Relaxed structures from a DFT study of the reaction O-H* + ZnEt2 → O-ZnEt* + C2H6 (first ligand exchange) on amorphous InGaZnO4 with 6.9 OH per nm²

They can include metastable forms and reference structures, such as a clean host or a free molecule. Learned potentials proposed many of the starting structures, and made any amorphous part.

A slab (C2Ga12H18In12O55Zn13), relaxed in r2SCAN+rVV10 with the first 49 atoms held:
112
Lattice="10.829 0 0 0.3179 10.7511 0 0 0 30" pbc="T T F"
H 6.159 1.301 6.038
H 9.985 6.903 6
O 6.706 1.677 6.732
H 1.832 8.44 6.737
O 10.09 6.826 6.95
O 8.868 9.608 7.05
H 6.772 5.285 7.134
O 2.513 8.651 7.381
H 3.297 10.146 7.561
Zn 3.717 7.121 7.902
Zn 6.086 3.032 8.03
O 6.423 4.947 7.963
O 2.601 5.678 8.016
In 7.698 0.346 8.124
Zn 0.766 6.134 8.088
Ga 9.493 8.29 8.071
O 3.888 10.652 8.162
O 5.386 7.717 8.442
O 4.489 2.702 9.114
O 0.259 7.92 9.051
O 1.716 3.176 9.243
Zn 1.709 9.127 9.236
Ga 4.83 9.322 9.173
O 7.258 2.042 9.269
In 2.622 1.39 9.402
H 9.552 5.044 9.396
O 10.501 5.272 9.447
O 8.415 7.617 9.45
O 6.345 10.305 9.376
In 3.377 4.463 9.578
In 6.727 6.307 9.645
O 9.246 10.39 9.787
O 0.994 0.127 9.881
O 3.435 8.628 10.243
In 5.629 1.426 10.6
O 8.09 4.944 10.619
O 4.987 5.459 10.582
Ga 10.218 0.599 10.681
O 9.913 2.411 10.734
Zn 8.079 2.971 10.749
In 10.23 7.105 10.838
In 7.68 9.351 10.783
In 0.573 3.853 10.89
O 3.678 0.929 11.12
O 2.184 5.177 11.183
Zn 4.381 7.154 11.381
O 6.286 7.765 11.385
O 6.467 2.804 11.964
Zn 2.419 8.978 11.968
O 0.567 8.495 11.883
O 6.595 0.079 11.974
O 1.518 2.351 12.133
Zn 5.705 4.591 12.246
O 10.414 5.54 12.217
Ga 8.692 4.979 12.437
O 8.769 8.327 12.448
O 9.989 0.344 12.53
Ga 2.878 1.185 12.848
O 3.286 7.332 12.898
Ga 7.12 7.547 13.084
Ga 10.296 9.34 13.088
O 8.914 3.294 13.172
O 7.194 5.718 13.213
In 2.264 5.471 13.267
O 3.019 10.116 13.33
In 10.778 2.174 13.517
In 6.528 1.235 13.614
O 4.24 4.653 13.554
O 4.451 1.662 13.815
O 5.979 8.477 14.173
Zn 4.073 8.62 14.155
O 1.682 1.369 14.499
Ga 4.693 3.291 14.629
O 1.056 4.064 14.559
O 1.262 6.62 14.834
O 10.812 9.613 14.842
Ga 8.382 3.332 14.967
O 7.354 0.024 15.132
O 6.565 2.945 15.063
Zn 1.896 10.331 15.23
H 1.822 7.279 15.296
O 9.651 2.053 15.4
O 9.146 4.901 15.48
O 8.341 7.904 15.467
Ga 6.97 9.141 15.584
O 2.905 8.708 15.748
Zn 9.194 0.263 15.754
Ga 0.214 5.316 15.771
In 1.861 2.642 16.113
Zn 10.267 8.372 16.228
O 3.908 3.238 16.298
Ga 8.442 6.324 16.433
H 3.417 8.782 16.562
O 10.241 6.629 16.958
O 1.62 0.762 17.056
O 5.921 8.959 17.058
O 0.984 4.245 17.175
Zn 5.439 3.042 17.317
O 6.968 5.833 17.339
O 9.992 9.997 17.347
H 6.415 6.611 17.49
H 0.848 0.601 17.612
H 6.008 9.682 17.686
H 7.226 0.63 17.821
H 0.615 4.302 18.059
H 9.379 9.954 18.085
H 7.732 3.107 18.166
C 6.83 2.634 18.57
C 7.049 1.134 18.776
H 6.184 0.66 19.248
H 7.914 0.936 19.42
H 6.625 3.136 19.518
